Relaxed crystal structures

Pr3AgO6 (P-1), relaxed in r2SCAN:
{"group": "P-1", "cell": {"a": 3.877, "b": 5.738, "c": 7.104, "alpha": 91.45, "beta": 103.38, "gamma": 90.79}, "sites": [["Ag", "1a", 0, 0, 0], ["Pr", "1b", 0, 0, 0.5], ["Pr", "2i", 0.3879, 0.4752, 0.2299], ["O", "2i", 0.13, 0.7835, 0.8045], ["O", "2i", 0.1477, 0.2827, 0.8704], ["O", "2i", 0.4893, 0.7453, 0.4868]]}

AgNbO3 (C2/m), relaxed in r2SCAN:
{"group": "C2/m", "cell": {"a": 10.222, "b": 3.818, "c": 7.657, "beta": 90.25}, "sites": [["Ag", "4i", 0.8692, 0, 0.5913], ["Nb", "4i", 0.1389, 0, 0.8948], ["O", "4i", 0.9598, 0, 0.8448], ["O", "4i", 0.1996, 0, 0.6734], ["O", "4i", 0.6799, 0, 0.9487]]}

AgTaO3 (Pmmm), relaxed in r2SCAN:
{"group": "Pmmm", "cell": {"a": 3.107, "b": 3.857, "c": 6.683}, "sites": [["Ta", "1a", 0, 0, 0], ["Ag", "1d", 0.5, 0, 0.5], ["O", "1e", 0, 0.5, 0], ["O", "2s", 0.5, 0, 0.1921]]}

AgTaO3 (C2/c), relaxed in r2SCAN:
{"group": "C2/c", "cell": {"a": 3.886, "b": 19.121, "c": 3.903, "beta": 90.54}, "sites": [["Ag", "4c", 0.25, 0.25, 0], ["Ta", "4e", 0, 0.0696, 0.25], ["O", "4e", 0, 0.1685, 0.25], ["O", "4e", 0, 0.5677, 0.25], ["O", "4e", 0, 0.9552, 0.25]]}

AgTaO3 (Cc), relaxed in r2SCAN:
{"group": "Cc", "cell": {"a": 3.889, "b": 19.115, "c": 3.901, "beta": 90.55}, "sites": [["Ag", "4a", 0.255, 0.2491, 0.005], ["Ta", "4a", -0.011, 0.0696, 0.2569], ["O", "4a", 0.0006, 0.1685, 0.2565], ["O", "4a", -0.0016, 0.5677, 0.2571], ["O", "4a", -0.0011, 0.9552, 0.2571]]}

AgTaO3 (P-1), relaxed in r2SCAN:
{"group": "P-1", "cell": {"a": 3.927, "b": 9.464, "c": 3.896, "alpha": 95.39, "beta": 90.29, "gamma": 82.76}, "sites": [["Ag", "1c", 0, 0.5, 0], ["Ag", "1h", 0.5, 0.5, 0.5], ["Ta", "2i", 1.001, 0.1413, 0.2831], ["O", "2i", 0.9076, 0.3434, 0.3304], ["O", "2i", 0.4721, 0.1389, 0.2811], ["O", "2i", 0.0212, 0.9088, 0.2292]]}

AgNbO3 (Pmc21), relaxed in r2SCAN:
{"group": "Pmc2_1", "cell": {"a": 3.914, "b": 5.618, "c": 5.608}, "sites": [["Ag", "2a", 0, 0.2273, 0], ["Nb", "2b", 0.5, 0.2593, 0.4921], ["O", "2a", 0, 0.2454, 0.5413], ["O", "2b", 0.5, 0.0561, 0.2271], ["O", "2b", 0.5, 0.4505, 0.8289]]}

AgVO3 (Pmc21), relaxed in r2SCAN:
{"group": "Pmc2_1", "cell": {"a": 3.246, "b": 6.427, "c": 6.146}, "sites": [["Ag", "2a", 0, 0.1936, 0], ["V", "2b", 0.5, 0.2878, 0.4951], ["O", "2a", 0, 0.2342, 0.6176], ["O", "2b", 0.5, 0.1362, 0.2751], ["O", "2b", 0.5, 0.4714, 0.9052]]}
